Relaxed structures from a DFT study of an adlayer of CHC on Si-terminated IrSi(011) (axes b < a < c)

They can include metastable forms and reference structures, such as a clean host or a free molecule. Learned potentials proposed many of the starting structures, and made any amorphous part.

A slab (C32H16Ir48Si48), relaxed in rev-vdW-DF2 with the first 48 atoms held:
144
Lattice="13.176 0 0 -5.5698 11.9409 0 0 0 25" pbc="T T F"
Si 6.923 2.416 6
Si -0.296 2.818 6
Si 2.237 5.401 6
Si 8.194 5.803 6
Si -2.449 8.386 6
Si 3.507 8.788 6
Si 6.04 11.371 6
Si -1.179 11.774 6
Ir 0.398 0.6 6.788
Ir 4.62 2.107 6.788
Ir 8.888 3.585 6.788
Ir -0.066 5.092 6.788
Ir 4.201 6.571 6.788
Ir 8.423 8.078 6.788
Ir -0.485 9.556 6.788
Ir 3.737 11.063 6.788
Ir 6.696 0.194 7.05
Ir 10.963 1.672 7.05
Ir 2.009 3.179 7.05
Ir 6.277 4.657 7.05
Ir -2.677 6.164 7.05
Ir 1.59 7.643 7.05
Ir 5.812 9.15 7.05
Ir -3.096 10.628 7.05
Si 2.703 0.961 7.837
Si 8.66 1.364 7.837
Si 11.193 3.947 7.837
Si 3.973 4.349 7.837
Si 6.506 6.932 7.837
Si -0.713 7.334 7.837
Si 1.82 9.917 7.837
Si 7.777 10.319 7.837
Si 12.434 0.724 8.916
Si 5.215 1.126 8.916
Si 7.747 3.709 8.916
Si 0.528 4.111 8.916
Si 3.061 6.694 8.916
Si 9.018 7.096 8.916
Si -1.625 9.68 8.916
Si 4.331 10.082 8.916
Ir 10.131 0.415 9.704
Ir 1.222 1.894 9.704
Ir 5.444 3.401 9.704
Ir 9.712 4.879 9.704
Ir 0.758 6.386 9.704
Ir 5.025 7.864 9.704
Ir -3.929 9.371 9.704
Ir 0.339 10.849 9.704
Ir 7.514 1.454 9.948
Ir -1.859 7.425 9.948
Ir 3.319 0.008 10.037
Ir 11.773 2.963 9.962
Ir 2.845 4.509 9.976
Ir 7.122 5.979 10.037
Ir 2.4 8.934 9.962
Ir 6.648 10.479 9.976
Si 3.531 2.314 10.644
Si 7.334 8.284 10.644
Si 4.821 5.655 10.739
Si -4.552 11.625 10.739
Si 9.468 2.643 10.785
Si -1.172 5.234 10.825
Si 0.095 8.613 10.785
Si 2.631 11.205 10.825
Si 0.117 2.088 11.797
Si 6.138 2.417 11.804
Si 1.387 5.496 11.818
Si 3.92 8.059 11.797
Si -3.235 8.388 11.804
Si 5.191 11.467 11.818
Si 8.716 5.005 11.851
Si -0.657 10.975 11.851
Ir 2.105 3.244 12.563
Ir 6.322 4.634 12.642
Ir 5.908 9.214 12.563
Ir -3.051 10.604 12.642
Ir 4.086 1.145 12.687
Ir 11.06 1.778 12.686
Ir 7.889 7.116 12.687
Ir 1.687 7.748 12.685
Ir 6.857 0.307 12.779
Ir 3.733 5.806 12.847
Ir -2.516 6.278 12.779
Ir 7.536 11.776 12.847
Ir -0.457 4.347 12.944
Ir 3.346 10.318 12.944
Ir 8.502 2.887 12.981
Ir -0.871 8.857 12.981
Si 4.33 3.55 13.592
Si 8.133 9.521 13.592
Si 1.895 0.941 13.666
Si 5.698 6.911 13.666
Si 9.115 0.655 13.78
Si 10.47 3.984 13.795
Si -0.258 6.625 13.78
Si 1.097 9.955 13.795
C 5.138 0.843 14.284
C 11.742 0.925 14.308
C 1.144 3.431 14.265
C 7.039 3.956 14.322
C 8.941 6.814 14.284
C 2.369 6.896 14.308
C 4.947 9.402 14.265
C -2.334 9.927 14.322
C 6.216 0.632 14.909
C 10.018 6.602 14.909
C 12.284 0.117 15.09
C 0.267 3.559 15.139
C 2.911 6.088 15.09
C 4.07 9.53 15.139
C 7.622 3.292 15.199
C -1.751 9.263 15.199
C 4.359 3.389 15.416
C 8.162 9.359 15.416
C 2.025 0.859 15.486
C 5.829 6.83 15.486
C 9.216 0.586 15.619
C 10.455 3.919 15.637
C -0.157 6.556 15.619
C 1.082 9.89 15.637
H 6.803 0.578 15.81
H -2.57 6.548 15.81
H -0.309 3.57 16.044
H 3.214 5.529 15.955
H 3.495 9.541 16.044
H 7.017 11.499 15.955
H 7.976 2.88 16.124
H -1.397 8.851 16.124
C 4.288 3.313 16.629
C 8.091 9.284 16.629
C 2.166 0.648 16.676
C 5.97 6.618 16.676
C 9.202 0.543 16.837
C 10.499 3.802 16.849
C -0.171 6.513 16.837
C 1.127 9.772 16.849
H 2.304 0.464 17.722
H 4.233 3.217 17.694
H 6.108 6.433 17.721
H 8.036 9.188 17.694
H 9.23 0.486 17.907
H 10.52 3.696 17.915
H -0.143 6.457 17.906
H 1.148 9.666 17.915

A slab (C32H16Ir48Si48), relaxed in rev-vdW-DF2 with the first 48 atoms held:
144
Lattice="13.176 0 0 -5.5698 11.9409 0 0 0 25" pbc="T T F"
Si 6.923 2.416 6
Si -0.296 2.818 6
Si 2.237 5.401 6
Si 8.194 5.803 6
Si -2.449 8.386 6
Si 3.507 8.788 6
Si 6.04 11.371 6
Si -1.179 11.774 6
Ir 0.398 0.6 6.788
Ir 4.62 2.107 6.788
Ir 8.888 3.585 6.788
Ir -0.066 5.092 6.788
Ir 4.201 6.571 6.788
Ir 8.423 8.078 6.788
Ir -0.485 9.556 6.788
Ir 3.737 11.063 6.788
Ir 6.696 0.194 7.05
Ir 10.963 1.672 7.05
Ir 2.009 3.179 7.05
Ir 6.277 4.657 7.05
Ir -2.677 6.164 7.05
Ir 1.59 7.643 7.05
Ir 5.812 9.15 7.05
Ir -3.096 10.628 7.05
Si 2.703 0.961 7.837
Si 8.66 1.364 7.837
Si 11.193 3.947 7.837
Si 3.973 4.349 7.837
Si 6.506 6.932 7.837
Si -0.713 7.334 7.837
Si 1.82 9.917 7.837
Si 7.777 10.319 7.837
Si 12.434 0.724 8.916
Si 5.215 1.126 8.916
Si 7.747 3.709 8.916
Si 0.528 4.111 8.916
Si 3.061 6.694 8.916
Si 9.018 7.096 8.916
Si -1.625 9.68 8.916
Si 4.331 10.082 8.916
Ir 10.131 0.415 9.704
Ir 1.222 1.894 9.704
Ir 5.444 3.401 9.704
Ir 9.712 4.879 9.704
Ir 0.758 6.386 9.704
Ir 5.025 7.864 9.704
Ir -3.929 9.371 9.704
Ir 0.339 10.849 9.704
Ir 7.515 1.49 9.944
Ir 2.829 4.475 9.944
Ir -1.858 7.46 9.944
Ir 6.632 10.445 9.943
Ir 3.318 0.013 10.05
Ir -1.368 2.998 10.05
Ir 7.121 5.984 10.05
Ir 2.435 8.969 10.05
Si 3.506 2.322 10.711
Si -1.181 5.308 10.711
Si 7.309 8.293 10.711
Si 2.622 11.278 10.711
Si 9.496 2.636 10.785
Si 4.81 5.621 10.785
Si 0.123 8.607 10.785
Si -4.563 11.592 10.785
Si 0.224 2.004 11.84
Si 6.134 2.432 11.813
Si 8.714 4.989 11.84
Si 1.448 5.417 11.813
Si 4.027 7.975 11.84
Si -3.239 8.403 11.813
Si -0.659 10.96 11.84
Si 5.251 11.388 11.813
Ir 6.9 0.282 12.713
Ir 4.146 1.129 12.716
Ir 11.068 1.639 12.703
Ir 2.213 3.267 12.713
Ir -0.541 4.114 12.716
Ir 6.381 4.624 12.703
Ir -2.473 6.253 12.713
Ir 7.949 7.099 12.716
Ir 1.695 7.61 12.703
Ir 6.017 9.238 12.713
Ir 3.262 10.085 12.716
Ir -2.991 10.595 12.703
Ir 8.543 2.86 12.961
Ir 3.857 5.845 12.962
Ir -0.83 8.83 12.962
Ir 7.66 11.815 12.962
Si 9.108 0.573 13.66
Si 4.422 3.558 13.66
Si -0.264 6.543 13.661
Si 8.226 9.528 13.66
Si 1.998 0.936 13.754
Si 10.487 3.921 13.754
Si 5.8 6.906 13.754
Si 1.114 9.891 13.754
C 5.215 0.789 14.286
C 0.528 3.774 14.286
C 9.017 6.759 14.286
C 4.331 9.745 14.286
C 11.829 0.935 14.354
C 7.143 3.92 14.354
C 2.457 6.905 14.354
C -2.229 9.892 14.354
C 6.295 0.511 14.88
C 1.608 3.496 14.88
C 10.098 6.482 14.88
C 5.412 9.466 14.88
C 12.447 0.267 15.208
C 7.761 3.252 15.207
C 3.074 6.237 15.208
C -1.612 9.224 15.207
C 9.252 0.394 15.486
C 4.565 3.379 15.486
C -0.121 6.364 15.486
C 8.369 9.349 15.486
C 2.2 0.803 15.57
C 10.689 3.789 15.571
C 6.003 6.773 15.57
C 1.317 9.759 15.571
H 6.901 0.429 15.766
H 2.214 3.413 15.767
H -2.473 6.398 15.767
H 6.017 9.383 15.767
H 8.14 2.836 16.121
H 3.453 5.821 16.121
H -1.232 8.809 16.121
H 7.257 11.793 16.122
C 9.269 0.342 16.702
C 2.412 0.585 16.749
C 4.583 3.326 16.702
C 10.902 3.574 16.75
C -0.104 6.312 16.703
C 6.215 6.557 16.75
C 8.387 9.297 16.702
C 1.529 9.543 16.75
H 9.323 0.267 17.77
H 2.62 0.386 17.781
H 4.636 3.25 17.769
H 11.111 3.378 17.782
H -0.05 6.237 17.77
H 6.424 6.359 17.781
H 8.44 9.222 17.77
H 1.738 9.345 17.781

A slab (C36H18Ir48Si48), relaxed in rev-vdW-DF2 with the first 48 atoms held:
150
Lattice="13.176 0 0 -5.5698 11.9409 0 0 0 25" pbc="T T F"
Si 6.923 2.416 6
Si -0.296 2.818 6
Si 2.237 5.401 6
Si 8.194 5.803 6
Si -2.449 8.386 6
Si 3.507 8.788 6
Si 6.04 11.371 6
Si -1.179 11.774 6
Ir 0.398 0.6 6.788
Ir 4.62 2.107 6.788
Ir 8.888 3.585 6.788
Ir -0.066 5.092 6.788
Ir 4.201 6.571 6.788
Ir 8.423 8.078 6.788
Ir -0.485 9.556 6.788
Ir 3.737 11.063 6.788
Ir 6.696 0.194 7.05
Ir 10.963 1.672 7.05
Ir 2.009 3.179 7.05
Ir 6.277 4.657 7.05
Ir -2.677 6.164 7.05
Ir 1.59 7.643 7.05
Ir 5.812 9.15 7.05
Ir -3.096 10.628 7.05
Si 2.703 0.961 7.837
Si 8.66 1.364 7.837
Si 11.193 3.947 7.837
Si 3.973 4.349 7.837
Si 6.506 6.932 7.837
Si -0.713 7.334 7.837
Si 1.82 9.917 7.837
Si 7.777 10.319 7.837
Si 12.434 0.724 8.916
Si 5.215 1.126 8.916
Si 7.747 3.709 8.916
Si 0.528 4.111 8.916
Si 3.061 6.694 8.916
Si 9.018 7.096 8.916
Si -1.625 9.68 8.916
Si 4.331 10.082 8.916
Ir 10.131 0.415 9.704
Ir 1.222 1.894 9.704
Ir 5.444 3.401 9.704
Ir 9.712 4.879 9.704
Ir 0.758 6.386 9.704
Ir 5.025 7.864 9.704
Ir -3.929 9.371 9.704
Ir 0.339 10.849 9.704
Ir 7.524 1.457 9.89
Ir 2.821 4.471 9.927
Ir 2.443 8.917 9.929
Ir 6.617 10.458 9.931
Ir 11.76 2.978 9.981
Ir 7.103 5.944 10.006
Ir -1.869 7.498 9.979
Ir -2.278 11.931 10.082
Si 7.283 8.314 10.623
Si 0.159 8.63 10.642
Si 3.498 2.289 10.732
Si -1.185 5.274 10.705
Si 4.803 5.667 10.697
Si 9.467 2.592 10.805
Si 2.737 11.155 10.895
Si -4.556 11.534 10.888
Si -0.034 1.937 11.663
Si 4.051 8.466 11.744
Si 6.04 2.317 11.751
Si 8.465 4.923 11.811
Si -0.8 10.895 11.825
Si 1.156 5.335 11.861
Si -3.509 8.433 11.889
Si 5.308 11.611 11.857
Ir 6.731 0.144 12.412
Ir 1.908 3.104 12.427
Ir -2.746 6.127 12.451
Ir 7.726 7.109 12.519
Ir 1.566 7.603 12.465
Ir 3.436 5.5 12.571
Ir 6.134 4.596 12.673
Ir -0.996 8.719 12.7
Ir 6.016 9.447 12.701
Ir 11.023 1.878 12.844
Ir 4.12 1.155 12.858
Ir 8.316 2.748 12.943
Ir -0.683 4.25 12.915
Ir 7.527 11.925 12.942
Ir -3.118 10.615 12.971
C 3.536 7.429 13.149
Ir 3.381 10.475 13.25
Si 4.073 3.433 13.605
C 0.749 1.838 13.719
Si 10.178 4.035 13.751
Si 9.27 0.751 13.95
C 0.575 8.606 14.008
C 7.413 8.579 13.985
C -0.469 2.503 14.138
Si 2.183 0.795 14.186
C 6.737 3.606 14.243
C -2.402 6.649 14.212
C 4.031 6.721 14.278
C 0.541 11.802 14.34
C 5.042 9.566 14.359
C -1.828 9.84 14.364
C 0.893 7.291 14.508
C 5.145 0.734 14.619
Si 5.813 6.208 14.552
Si 1.407 10.213 14.639
Si -0.225 5.769 14.701
C 7.247 7.363 14.667
Si -4.607 9.882 14.654
C 7.193 2.813 15.09
H -0.673 2.582 15.214
H 3.391 6.553 15.155
H 1.716 7.272 15.242
C 4.211 9.635 15.293
C 7.396 11.176 15.268
C 3.86 3.565 15.4
C -1.827 6.698 15.354
H 8.015 7.073 15.399
H 4.837 1.146 15.585
C 10.009 4.121 15.57
C -1.474 9.824 15.553
C 12.227 0.021 15.85
C 9.139 0.688 15.79
C 2.347 0.652 16.006
H 7.454 2.318 16.006
C 0.286 4.915 16.247
H 11.534 0.682 16.334
C 5.938 5.619 16.3
H -1.974 7.128 16.336
C -4.09 9.187 16.3
H 3.789 9.61 16.281
C 1.488 9.877 16.469
C 3.607 3.647 16.587
H -1.163 9.806 16.578
C 9.858 4.04 16.775
C 9.014 0.601 17
C 2.487 0.462 17.2
C 0.497 4.237 17.237
C -4.035 8.664 17.4
C 6.203 5.502 17.483
H 3.406 3.752 17.632
C 1.495 9.575 17.651
H 9.731 3.987 17.837
H 8.903 0.494 18.061
H 0.693 3.622 18.092
H 2.591 0.275 18.25
H 9.207 8.206 18.366
H 6.4 5.357 18.525
H 1.503 9.309 18.689

A slab (C36H18Ir48Si48), relaxed in rev-vdW-DF2 with the first 48 atoms held:
150
Lattice="13.176 0 0 -5.5698 11.9409 0 0 0 25" pbc="T T F"
Si 6.923 2.416 6
Si -0.296 2.818 6
Si 2.237 5.401 6
Si 8.194 5.803 6
Si -2.449 8.386 6
Si 3.507 8.788 6
Si 6.04 11.371 6
Si -1.179 11.774 6
Ir 0.398 0.6 6.788
Ir 4.62 2.107 6.788
Ir 8.888 3.585 6.788
Ir -0.066 5.092 6.788
Ir 4.201 6.571 6.788
Ir 8.423 8.078 6.788
Ir -0.485 9.556 6.788
Ir 3.737 11.063 6.788
Ir 6.696 0.194 7.05
Ir 10.963 1.672 7.05
Ir 2.009 3.179 7.05
Ir 6.277 4.657 7.05
Ir -2.677 6.164 7.05
Ir 1.59 7.643 7.05
Ir 5.812 9.15 7.05
Ir -3.096 10.628 7.05
Si 2.703 0.961 7.837
Si 8.66 1.364 7.837
Si 11.193 3.947 7.837
Si 3.973 4.349 7.837
Si 6.506 6.932 7.837
Si -0.713 7.334 7.837
Si 1.82 9.917 7.837
Si 7.777 10.319 7.837
Si 12.434 0.724 8.916
Si 5.215 1.126 8.916
Si 7.747 3.709 8.916
Si 0.528 4.111 8.916
Si 3.061 6.694 8.916
Si 9.018 7.096 8.916
Si -1.625 9.68 8.916
Si 4.331 10.082 8.916
Ir 10.131 0.415 9.704
Ir 1.222 1.894 9.704
Ir 5.444 3.401 9.704
Ir 9.712 4.879 9.704
Ir 0.758 6.386 9.704
Ir 5.025 7.864 9.704
Ir -3.929 9.371 9.704
Ir 0.339 10.849 9.704
Ir 7.524 1.457 9.891
Ir 2.821 4.471 9.927
Ir 2.443 8.917 9.929
Ir 6.617 10.458 9.93
Ir 11.76 2.978 9.981
Ir 7.104 5.944 10.006
Ir -1.869 7.498 9.98
Ir -2.278 11.931 10.082
Si 7.283 8.314 10.623
Si 0.159 8.63 10.642
Si 3.498 2.289 10.732
Si -1.185 5.274 10.706
Si 4.803 5.667 10.697
Si 9.467 2.592 10.805
Si 2.737 11.155 10.895
Si -4.556 11.534 10.888
Si -0.033 1.938 11.663
Si 4.052 8.465 11.744
Si 6.04 2.318 11.752
Si 8.466 4.924 11.811
Si -0.798 10.895 11.825
Si 1.157 5.336 11.861
Si -3.508 8.433 11.889
Si 5.308 11.61 11.857
Ir 6.732 0.145 12.412
Ir 1.909 3.104 12.428
Ir -2.745 6.127 12.453
Ir 7.727 7.109 12.519
Ir 1.568 7.603 12.465
Ir 3.436 5.5 12.571
Ir 6.134 4.596 12.673
Ir -0.994 8.72 12.699
Ir 6.017 9.447 12.701
Ir 11.023 1.878 12.843
Ir 4.121 1.155 12.859
Ir 8.317 2.749 12.943
Ir -0.682 4.25 12.914
Ir 7.527 11.926 12.943
Ir -3.117 10.616 12.971
C 3.537 7.429 13.149
Ir 3.381 10.474 13.25
Si 4.074 3.434 13.605
C 0.75 1.838 13.719
Si 10.18 4.035 13.752
Si 9.27 0.751 13.949
C 0.575 8.606 14.008
C 7.414 8.58 13.984
C -0.469 2.503 14.137
Si 2.183 0.795 14.186
C 6.739 3.608 14.244
C -2.402 6.646 14.216
C 4.032 6.721 14.279
C 0.542 11.802 14.341
C 5.044 9.566 14.358
C -1.829 9.841 14.364
C 0.894 7.291 14.508
C 5.146 0.734 14.619
Si 5.814 6.209 14.553
Si 1.408 10.213 14.639
Si -0.223 5.769 14.701
C 7.248 7.364 14.666
Si -4.606 9.882 14.654
C 7.199 2.816 15.09
H -0.673 2.582 15.214
H 3.391 6.553 15.156
H 1.717 7.272 15.241
C 4.211 9.634 15.292
C 7.397 11.176 15.269
C 3.867 3.563 15.401
C -1.826 6.694 15.357
H 8.016 7.074 15.398
H 4.838 1.147 15.585
C 10.02 4.113 15.572
C -1.473 9.821 15.553
C 12.227 0.022 15.849
C 9.138 0.685 15.789
C 2.348 0.651 16.006
H 7.46 2.323 16.007
C 0.297 4.913 16.243
H 11.535 0.683 16.334
C 5.942 5.622 16.301
H -1.974 7.122 16.34
C -4.089 9.186 16.3
H 3.791 9.609 16.28
C 1.488 9.874 16.469
C 3.628 3.641 16.591
H -1.162 9.8 16.577
C 9.887 4.02 16.778
C 9.009 0.595 16.998
C 2.489 0.459 17.2
C 0.524 4.232 17.228
C -4.035 8.664 17.399
C 6.216 5.507 17.483
H 3.442 3.743 17.64
C 1.494 9.566 17.649
H 9.776 3.959 17.842
H 8.896 0.485 18.058
H 0.733 3.614 18.077
H 2.596 0.271 18.249
H 9.205 8.205 18.366
H 6.423 5.364 18.523
H 1.501 9.293 18.685

A slab (C36H18Ir48Si48), relaxed in rev-vdW-DF2 with the first 48 atoms held:
150
Lattice="13.176 0 0 -5.5698 11.9409 0 0 0 25" pbc="T T F"
Si 6.923 2.416 6
Si -0.296 2.818 6
Si 2.237 5.401 6
Si 8.194 5.803 6
Si -2.449 8.386 6
Si 3.507 8.788 6
Si 6.04 11.371 6
Si -1.179 11.774 6
Ir 0.398 0.6 6.788
Ir 4.62 2.107 6.788
Ir 8.888 3.585 6.788
Ir -0.066 5.092 6.788
Ir 4.201 6.571 6.788
Ir 8.423 8.078 6.788
Ir -0.485 9.556 6.788
Ir 3.737 11.063 6.788
Ir 6.696 0.194 7.05
Ir 10.963 1.672 7.05
Ir 2.009 3.179 7.05
Ir 6.277 4.657 7.05
Ir -2.677 6.164 7.05
Ir 1.59 7.643 7.05
Ir 5.812 9.15 7.05
Ir -3.096 10.628 7.05
Si 2.703 0.961 7.837
Si 8.66 1.364 7.837
Si 11.193 3.947 7.837
Si 3.973 4.349 7.837
Si 6.506 6.932 7.837
Si -0.713 7.334 7.837
Si 1.82 9.917 7.837
Si 7.777 10.319 7.837
Si 12.434 0.724 8.916
Si 5.215 1.126 8.916
Si 7.747 3.709 8.916
Si 0.528 4.111 8.916
Si 3.061 6.694 8.916
Si 9.018 7.096 8.916
Si -1.625 9.68 8.916
Si 4.331 10.082 8.916
Ir 10.131 0.415 9.704
Ir 1.222 1.894 9.704
Ir 5.444 3.401 9.704
Ir 9.712 4.879 9.704
Ir 0.758 6.386 9.704
Ir 5.025 7.864 9.704
Ir -3.929 9.371 9.704
Ir 0.339 10.849 9.704
Ir 7.519 1.469 9.898
Ir -1.389 2.983 9.949
Ir 2.839 4.5 9.94
Ir 2.415 8.915 9.886
Ir 7.087 5.925 9.988
Ir -1.877 7.48 9.974
Ir 6.648 10.49 10.019
Ir 3.318 0.013 10.064
Si 7.274 8.292 10.595
Si 0.132 8.63 10.612
Si 9.494 2.603 10.724
Si -1.136 5.27 10.719
Si 3.437 2.326 10.793
Si 4.772 5.651 10.779
Si 2.704 11.151 10.776
Si -4.503 11.571 10.789
Si 0.024 1.94 11.672
Si 5.99 2.284 11.759
Si 8.458 4.855 11.778
Si 3.765 7.909 11.758
Si -0.825 10.905 11.826
Si -3.502 8.365 11.869
Si 5.15 11.344 11.889
Si 1.26 5.367 11.954
Ir 6.773 0.102 12.4
Ir -2.752 6.032 12.446
Ir 1.446 7.658 12.382
Ir 7.78 7.045 12.457
Ir 10.944 1.726 12.64
Ir 1.989 3.161 12.633
Ir -1.114 8.74 12.641
Ir 5.81 8.998 12.591
Ir 6.134 4.576 12.711
Ir 7.39 11.76 12.725
Ir 4.129 1.12 12.847
Ir 8.271 2.668 12.821
Ir -0.667 4.169 12.863
Ir 3.534 5.76 12.921
Ir -3.195 10.611 12.917
Ir 3.303 10.149 12.987
C 0.615 1.685 13.587
Si 9.126 0.515 13.717
Si 4.129 3.458 13.726
Si 10.207 3.863 13.664
C 4.689 7.489 13.774
C 7.343 8.538 13.919
C -0.604 2.36 14.017
C 0.43 8.548 13.969
Si 2.127 0.78 14.111
C 6.831 3.581 14.24
C -2.477 6.492 14.243
C 4.347 8.817 14.205
C -1.966 9.79 14.332
C 0.594 11.616 14.313
C 0.734 7.247 14.442
Si 5.924 6.276 14.484
Si 8.386 9.946 14.529
C 5.153 0.498 14.574
C 7.454 7.304 14.582
Si 1.48 10.017 14.566
Si -0.3 5.677 14.685
C 3.104 5.752 14.878
C 7.086 11.174 15.039
H -0.849 2.375 15.087
C 7.3 2.769 15.058
H 1.582 7.217 15.14
H 4.676 9.14 15.204
H 8.245 7.127 15.317
C -1.933 6.546 15.395
C 9.01 0.4 15.548
H 4.809 0.864 15.548
C 4.209 3.233 15.536
C 10.086 3.843 15.489
C -1.612 9.675 15.516
C 6.419 11.854 15.809
C 2.175 0.666 15.933
H 7.577 2.207 15.929
C 3.043 5.964 16.082
C 0.234 4.755 16.181
C -4.3 9.371 16.235
C 5.892 5.785 16.252
C 1.725 9.572 16.347
H 11.376 0.535 16.43
H -2.088 6.904 16.404
H -1.24 9.565 16.516
C 8.866 0.24 16.749
C 4.263 2.922 16.711
C 10.024 3.688 16.694
C 2.167 0.422 17.125
C 0.5 3.955 17.061
H 2.963 6.053 17.144
C 6.18 5.677 17.431
C 8.917 8.898 17.357
C 1.82 9.151 17.487
H 8.742 0.049 17.795
H 4.3 2.705 17.759
H 0.793 3.243 17.805
H 9.976 3.582 17.759
H 2.145 0.187 18.169
H 8.972 8.486 18.344
H 6.372 5.545 18.476
H 1.925 8.785 18.488

A slab (C38H19Ir48Si48), relaxed in rev-vdW-DF2 with the first 48 atoms held:
153
Lattice="13.176 0 0 -5.5698 11.9409 0 0 0 25" pbc="T T F"
Si 6.923 2.416 6
Si -0.296 2.818 6
Si 2.237 5.401 6
Si 8.194 5.803 6
Si -2.449 8.386 6
Si 3.507 8.788 6
Si 6.04 11.371 6
Si -1.179 11.774 6
Ir 0.398 0.6 6.788
Ir 4.62 2.107 6.788
Ir 8.888 3.585 6.788
Ir -0.066 5.092 6.788
Ir 4.201 6.571 6.788
Ir 8.423 8.078 6.788
Ir -0.485 9.556 6.788
Ir 3.737 11.063 6.788
Ir 6.696 0.194 7.05
Ir 10.963 1.672 7.05
Ir 2.009 3.179 7.05
Ir 6.277 4.657 7.05
Ir -2.677 6.164 7.05
Ir 1.59 7.643 7.05
Ir 5.812 9.15 7.05
Ir -3.096 10.628 7.05
Si 2.703 0.961 7.837
Si 8.66 1.364 7.837
Si 11.193 3.947 7.837
Si 3.973 4.349 7.837
Si 6.506 6.932 7.837
Si -0.713 7.334 7.837
Si 1.82 9.917 7.837
Si 7.777 10.319 7.837
Si 12.434 0.724 8.916
Si 5.215 1.126 8.916
Si 7.747 3.709 8.916
Si 0.528 4.111 8.916
Si 3.061 6.694 8.916
Si 9.018 7.096 8.916
Si -1.625 9.68 8.916
Si 4.331 10.082 8.916
Ir 10.131 0.415 9.704
Ir 1.222 1.894 9.704
Ir 5.444 3.401 9.704
Ir 9.712 4.879 9.704
Ir 0.758 6.386 9.704
Ir 5.025 7.864 9.704
Ir -3.929 9.371 9.704
Ir 0.339 10.849 9.704
Ir 11.777 2.953 9.878
Ir 2.821 4.485 9.939
Ir 2.44 8.914 9.93
Ir 7.538 1.464 9.969
Ir 7.119 5.955 9.953
Ir -1.864 7.478 10.011
Ir 6.627 10.474 9.982
Ir -2.274 11.912 10.074
Si 9.452 2.649 10.622
Si 4.791 5.691 10.639
Si 7.283 8.312 10.623
Si 3.508 2.27 10.686
Si 0.18 8.601 10.659
Si -1.155 5.214 10.787
Si 2.693 11.132 10.923
Si -4.542 11.536 10.918
Si -0.007 1.941 11.758
Si 6.018 2.276 11.753
Si 8.429 4.854 11.816
Si 4.006 8.378 11.782
Si -0.791 10.851 11.834
Si 5.176 11.405 11.819
Si 1.183 5.451 11.886
Si -3.478 8.371 11.863
Ir 6.06 4.563 12.306
Ir 10.908 2.304 12.412
Ir 1.958 3.143 12.365
Ir 6.7 0.107 12.461
Ir -2.771 6.081 12.48
Ir 7.719 7.045 12.493
Ir 3.465 5.526 12.568
Ir 1.676 7.698 12.565
Ir -0.931 8.673 12.722
Ir 4.134 1.163 12.81
Ir 8.089 2.701 12.85
Ir 5.967 9.336 12.787
Ir -3.036 10.515 12.925
Ir -0.51 4.343 13.124
Ir -5.505 11.848 13.111
C 11.356 0.502 13.251
C 3.677 7.375 13.282
Ir 3.315 10.449 13.322
Si 4.156 3.456 13.546
C 0.976 1.755 13.772
Si 10.357 4.058 13.823
C 7.411 8.469 14.001
C 0.591 8.646 14.078
Si 2.329 0.613 14.229
Si 8.792 0.783 14.167
C 0.688 3.079 14.202
C -2.389 6.636 14.217
C 10.62 1.135 14.269
C 6.418 4.499 14.349
C 4.09 6.567 14.378
C 5.002 9.575 14.434
C -1.791 9.763 14.377
C 0.467 11.773 14.392
C 5.116 0.76 14.618
C 7.359 3.575 14.587
C 7.286 7.209 14.632
C 0.962 7.367 14.606
Si 8.601 9.775 14.592
Si 1.371 10.229 14.747
Si -0.169 5.884 14.878
Si 5.817 6.116 15.027
H 11.136 1.546 15.145
H 1.191 3.402 15.123
H 3.354 6.396 15.179
C 7.443 11.151 15.245
H 8.122 6.939 15.302
H 1.782 7.401 15.342
C 3.959 3.599 15.357
C -1.841 6.732 15.375
C 4.173 9.797 15.354
H 4.87 1.255 15.563
H 7.765 3.32 15.57
C 10.129 4.008 15.631
C -1.464 9.785 15.574
C 8.243 0.841 15.931
C 2.471 0.494 16.052
C 6.819 11.6 16.205
H -2.107 7.167 16.332
C -4.072 9.129 16.262
H 3.79 9.857 16.357
C 0.344 5.22 16.526
C 3.732 3.689 16.551
H -1.192 9.802 16.61
C 1.461 9.826 16.561
C 10.042 3.871 16.838
C 5.725 6.237 16.869
H 11.828 0.062 17.026
C 7.991 0.954 17.118
C 2.592 0.463 17.263
C 9.125 8.608 17.364
H 3.542 3.794 17.599
C 0.618 4.805 17.637
C 1.479 9.44 17.718
H 9.969 3.76 17.901
C 5.737 6.397 18.076
H 7.727 1.026 18.154
H 2.686 0.409 18.328
H 9.159 8.153 18.333
H 0.865 4.428 18.609
H 1.496 9.102 18.734
H 5.737 6.534 19.138
